Relaxed crystal structures

Na3VO4 (I-42m), relaxed in r2SCAN:
{"group": "I-42m", "cell": {"a": 5.786, "c": 6.538}, "sites": [["V", "2a", 0, 0, 0], ["Na", "2b", 0, 0, 0.5], ["Na", "4d", 0, 0.5, 0.25], ["O", "8i", 0.1728, 0.1728, 0.1488]]}
